Relaxed structures from a DFT study of a vacancy of Si next to interstitial H in SiO2 (P3221)

They can include metastable forms, forms that only their symmetry keeps from distorting, and reference structures, such as a clean host or a free molecule. Many lattices were held, and may come from another functional. Learned potentials proposed many of the starting structures, and made any amorphous part.

A supercell with the defect (1 H, 48 O and 23 Si atoms, charge -3), relaxed in r2SCAN:
72
Lattice="0 -8.5203 -5.416 0 8.5203 -5.416 9.8384 0 -5.416" pbc="T T T"
O 6.344 -0.706 -13.721
O 8.731 3.336 -13.442
Si 9.749 4.289 -12.649
O 6.33 1.506 -12.36
Si 9.444 -4.37 -12.265
O 8.715 -2.941 -11.979
O 8.873 5.462 -11.994
O 3.161 -0.765 -11.391
O 8.147 -0.381 -11.279
O 5.612 3.704 -11.304
Si 6.307 2.261 -10.95
O 8.596 -5.149 -10.806
Si 8.6 -1.785 -10.828
Si 8.695 6.585 -10.843
Si 3.655 -2.174 -10.746
O 2.971 2.386 -10.345
O 7.734 2.513 -10.258
O 5.099 -1.919 -10.092
O 5.349 1.541 -9.849
O 7.675 6.002 -9.731
O 2.617 -2.683 -9.622
O 7.668 -2.486 -9.632
Si 8.817 -5.966 -9.471
O 0.516 1.971 -9.527
O 7.812 -7.213 -9.198
Si 3.958 1.96 -9.133
Si 6.265 6.412 -9.085
Si 6.234 -2.268 -8.978
Si 8.672 1.992 -9.022
Si 1.18 -2.354 -8.901
Si 6.472 -7.628 -8.425
O 8.177 0.607 -8.382
O 3.331 0.685 -8.369
O 0.571 -3.631 -8.213
O 5.755 -3.643 -8.238
O 4.078 3.238 -8.169
O 5.769 5.231 -8.136
O 1.457 -1.114 -7.882
O 6.257 -1.116 -7.86
O 8.694 3.127 -7.896
O 3.827 -5.385 -7.821
Si 2.368 0.032 -7.246
Si 7.134 0.117 -7.211
Si 4.86 4.275 -7.184
Si 4.749 -4.247 -7.141
O 6.201 1.225 -6.658
O 3.726 -3.124 -6.587
O 1.437 1.154 -6.57
O 3.733 5.257 -6.52
O 1.266 -7.499 -6.403
H 5.986 2.531 -6.264
O 1.065 -4.879 -6.185
O 3.284 -0.589 -6.068
O 8.123 -0.6 -6.09
O 5.667 3.531 -6.053
O 0.775 3.584 -6.054
Si 1.435 -6.227 -5.406
Si 3.748 -1.99 -5.44
Si 1.328 2.226 -5.374
O 5.244 -1.867 -4.898
O 0.294 -1.821 -4.735
O 2.813 2.409 -4.727
O 0.273 6.813 -4.691
O 2.796 -2.386 -4.201
O 0.334 1.758 -4.205
O 5.232 1.493 -3.883
Si 1.298 -2.255 -3.597
Si 3.744 1.941 -3.487
O 0.962 -3.675 -2.911
O 3.098 0.626 -2.803
O 1.288 -1.186 -2.378
Si 2.204 -0.081 -1.668

A supercell with the defect (1 H, 96 O and 47 Si atoms, charge -3), relaxed in PBEsol:
144
Lattice="-12.2981 4.2602 0 -2.4596 -12.7805 0 7.3788 4.2602 10.8321" pbc="T T T"
O -11.036 -5.144 0.003
Si -10.938 -1.916 0.013
Si -3.523 -6.314 0.058
O -11.962 2.415 0.437
O -7.015 2.476 0.515
O -4.493 -10.404 0.578
O -6.817 -6.136 0.583
O -2.028 -6.046 0.63
O -4.522 -1.737 0.608
O -9.461 -1.609 0.632
O -9.481 1.749 1.058
O -4.548 1.762 1.131
O -9.313 -6.667 1.221
O -2.088 -2.45 1.239
O -6.992 -2.331 1.231
O -4.417 -6.762 1.348
Si -10.834 -6.017 1.321
O -11.86 -2.418 1.262
O -2.13 -11.325 1.53
O -11.855 -7.244 1.678
Si -6.037 2.025 1.73
Si -10.928 2.15 1.661
Si -3.585 -2.256 1.83
Si -8.479 -2.087 1.83
Si -3.608 -10.805 1.881
Si -5.937 -6.558 1.871
Si -1.049 -6.461 1.856
O -4.126 -3.664 2.428
O -6.544 0.653 2.423
Si 1.546 0.854 2.447
O -6.444 -7.941 2.538
O -8.921 -3.499 2.477
O 0.875 -3.38 2.538
O -10.867 3.496 2.542
O -1.56 -7.795 2.619
O -1.892 0.718 2.589
O -10.928 -5.159 2.725
O -3.564 -9.527 2.89
O -1.023 -5.228 2.918
O -5.982 3.177 2.867
O -6.025 -5.38 2.994
O -3.616 -1.187 3.047
O -8.501 -0.966 2.998
Si -9.983 -4.14 3.523
Si -7.513 -8.521 3.623
Si -5.099 -4.205 3.619
Si -0.105 -4.087 3.611
Si -7.539 0.186 3.636
Si -2.635 -8.44 3.656
Si -2.764 0.009 3.738
O 1.281 1.42 3.942
O -8.445 -7.33 4.182
O -3.609 -7.271 4.226
O -10.925 -2.982 4.162
O -6.04 -3.017 4.187
O -1.114 -2.999 4.25
O -8.423 1.398 4.188
O -3.795 1.077 4.37
O -9.15 -4.853 4.724
O -4.196 -4.793 4.833
O 0.804 -4.744 4.786
O -6.624 -0.507 4.797
O -1.863 -9.089 4.929
O -1.778 -0.559 4.893
O -4.225 3.605 4.858
O -9.024 3.97 4.993
Si 1.168 2.205 5.344
Si -8.602 -6.24 5.365
Si 1.311 -6.166 5.372
Si -6.095 -1.915 5.397
Si -8.557 2.55 5.404
Si -3.692 -6.207 5.451
Si -1.205 -1.954 5.498
Si -3.72 2.215 5.537
O -9.532 -1.72 6.034
O -4.617 -1.71 6.016
O -7.154 -5.975 6.051
O -2.226 -5.964 6.1
O 0.258 -1.709 6.123
O -2.215 2.409 6.085
O -7.051 2.485 6.103
O 2.605 2.453 6.053
O 0.177 1.51 6.437
O 0.277 -6.727 6.489
O -7.093 -2.475 6.547
O 2.777 -2.51 6.521
O -7.145 6.009 6.516
O -4.713 -6.79 6.565
O -2.204 -2.583 6.597
O -4.646 1.735 6.76
Si 3.673 1.922 7.144
Si -6.175 -6.524 7.235
Si -1.163 -6.521 7.195
Si -8.55 -2.258 7.219
Si -3.682 -2.297 7.231
Si 1.347 -2.266 7.196
Si -1.24 1.765 7.252
Si -6.161 1.925 7.309
O -4.25 -3.727 7.73
O -1.647 -7.951 7.769
O -9.086 -3.697 7.759
O 0.809 -3.691 7.791
O -4.279 4.841 7.82
O -6.673 0.518 7.904
O 3.258 0.572 7.929
O -1.835 0.477 7.969
O -0.99 2.984 8.334
O 3.761 3.092 8.296
O -6.083 -5.463 8.431
O -1.031 -5.466 8.419
O 3.723 -5.442 8.415
O -3.603 -1.22 8.403
O 1.409 -1.228 8.455
O -6.094 3.014 8.528
Si 2.272 -8.566 8.934
Si -0.111 4.185 8.94
Si -0.068 -4.297 9.01
Si -5.191 -4.19 9.015
Si -5.156 4.22 9.046
Si -7.535 -0.134 9.139
Si 2.336 -0.07 9.091
Si -2.771 -0.196 9.385
O 1.353 -7.401 9.592
O -6.094 -3.085 9.631
O -3.464 1.291 9.648
O -6.17 5.341 9.644
O -1.06 5.334 9.575
O -1.005 -3.184 9.7
O 3.823 -3.191 9.752
O 1.391 1.075 9.752
O -4.099 -4.894 10.049
H -6.321 -1.83 10.036
O -1.307 -0.606 10.093
O 0.891 3.649 10.108
O 5.637 3.608 10.139
O 0.927 -4.886 10.157
O -4.162 3.734 10.241
O -6.659 -0.806 10.276
O 3.291 -0.663 10.269
Si -1.117 6.519 10.697
Si 1.398 -6.301 10.787
Si -0.948 -1.999 10.819
Si 6.194 2.235 10.778
Si 1.371 2.285 10.827

A supercell with the defect (1 H, 96 O and 47 Si atoms, charge -3), relaxed in RPBE:
144
Lattice="-12.2981 4.2602 0 -2.4596 -12.7805 0 7.3788 4.2602 10.8321" pbc="T T T"
Si -3.536 -6.293 0.039
O -11.087 -5.218 0.034
Si -10.957 -1.916 0.015
O -11.95 2.405 0.433
O -7.006 2.518 0.522
O -4.473 -10.374 0.572
O -6.828 -6.118 0.577
O -2.033 -6.037 0.612
O -4.524 -1.722 0.598
O -9.46 -1.621 0.605
O -9.468 1.78 1.108
O -4.537 1.779 1.147
O -9.315 -6.72 1.238
O -2.087 -2.466 1.234
O -6.992 -2.384 1.214
O -4.425 -6.78 1.325
O -11.865 -2.401 1.288
Si -10.852 -6.088 1.356
O -2.104 -11.314 1.553
O -11.842 -7.343 1.744
Si -6.04 2.026 1.739
Si -10.945 2.124 1.687
Si -3.592 -2.265 1.821
Si -8.486 -2.129 1.808
Si -3.603 -10.82 1.881
Si -5.947 -6.573 1.859
Si -1.074 -6.477 1.855
O -4.135 -3.687 2.401
O -8.949 -3.55 2.437
O -6.553 0.628 2.39
O -6.462 -7.972 2.502
O -1.894 0.666 2.526
O -11.438 0.809 2.512
Si 1.531 0.808 2.506
O -1.582 -7.843 2.578
O 1.339 -0.811 2.614
O -10.948 -5.221 2.767
O -3.595 -9.568 2.936
O -6.003 3.151 2.912
O -6.032 -5.41 3.006
O -1.081 -5.263 2.951
O -8.504 -1.016 2.992
O -3.634 -1.205 3.056
Si -9.996 -4.169 3.524
Si -7.516 -8.525 3.626
Si -5.1 -4.221 3.61
Si -0.131 -4.119 3.612
Si -7.545 0.155 3.614
Si -2.643 -8.46 3.658
Si -2.761 0.002 3.714
O 1.241 1.386 3.998
O -8.444 -7.32 4.178
O -3.613 -7.274 4.216
O -10.941 -3.001 4.156
O -6.053 -3.033 4.173
O -1.127 -3 4.233
O -8.454 1.354 4.163
O -3.772 1.103 4.337
O -9.129 -4.833 4.737
O -4.176 -4.784 4.829
O 0.782 -4.76 4.801
O -6.611 -0.509 4.785
O -1.842 -9.072 4.939
O -1.762 -0.544 4.878
O -4.193 3.635 4.863
O -8.982 3.958 4.892
Si -8.574 -6.227 5.369
Si -3.667 -6.204 5.446
Si 1.313 -6.186 5.375
Si -6.084 -1.924 5.386
Si 1.183 2.22 5.378
Si -8.536 2.546 5.354
Si -1.189 -1.945 5.482
Si -3.687 2.229 5.523
O -7.109 -5.958 6.035
O -9.515 -1.717 6.015
O -4.595 -1.72 5.995
O -7.013 2.487 6.039
O 2.651 2.474 6.036
O -2.184 -5.958 6.071
O 0.292 -1.696 6.08
O -2.177 2.421 6.075
O 0.305 -6.765 6.517
O -7.074 -2.486 6.548
O 2.811 -2.482 6.521
O 0.22 1.545 6.518
O -7.104 6.021 6.541
O -4.669 -6.791 6.583
O -2.17 -2.57 6.611
O -4.613 1.732 6.75
Si -6.146 -6.52 7.236
Si -1.151 -6.528 7.198
Si -8.538 -2.26 7.213
Si -3.667 -2.305 7.226
Si 1.365 -2.254 7.179
Si 3.701 1.94 7.152
Si -1.235 1.784 7.285
Si -6.143 1.933 7.27
O -4.225 -3.743 7.728
O -1.668 -7.949 7.78
O -9.08 -3.701 7.757
O 0.825 -3.685 7.776
O -4.259 4.834 7.801
O -6.663 0.519 7.865
O 3.278 0.564 7.899
O -1.838 0.488 7.986
O 3.758 3.097 8.324
O -6.078 -5.467 8.446
O -1.029 -5.457 8.418
O 3.723 -5.435 8.411
O -3.627 -1.22 8.401
O 1.397 -1.209 8.442
O -1.045 3.016 8.376
O -6.107 3.029 8.493
Si 2.277 -8.55 8.949
Si -0.066 -4.277 9.001
Si -5.202 -4.163 9.019
Si -5.159 4.229 9.025
Si -0.144 4.216 8.966
Si -7.543 -0.098 9.109
Si 2.334 -0.046 9.069
Si -2.806 -0.211 9.406
O 1.349 -7.378 9.595
O -6.125 -3.046 9.585
O -6.177 5.361 9.617
O -1.089 5.382 9.591
O -1.022 -3.159 9.672
O 3.803 -3.146 9.699
O 1.384 1.121 9.696
O -3.536 1.259 9.668
O -4.11 -4.838 10.09
H -6.33 -1.702 10.062
O -1.343 -0.586 10.142
O 0.863 3.686 10.143
O 0.93 -4.85 10.167
O 5.65 3.637 10.162
O -4.17 3.74 10.232
O -6.663 -0.721 10.288
O 3.276 -0.624 10.275
Si -1.125 6.566 10.726
Si 1.404 -6.274 10.795
Si -0.969 -2.002 10.83
Si 6.199 2.241 10.775
Si 1.363 2.298 10.816
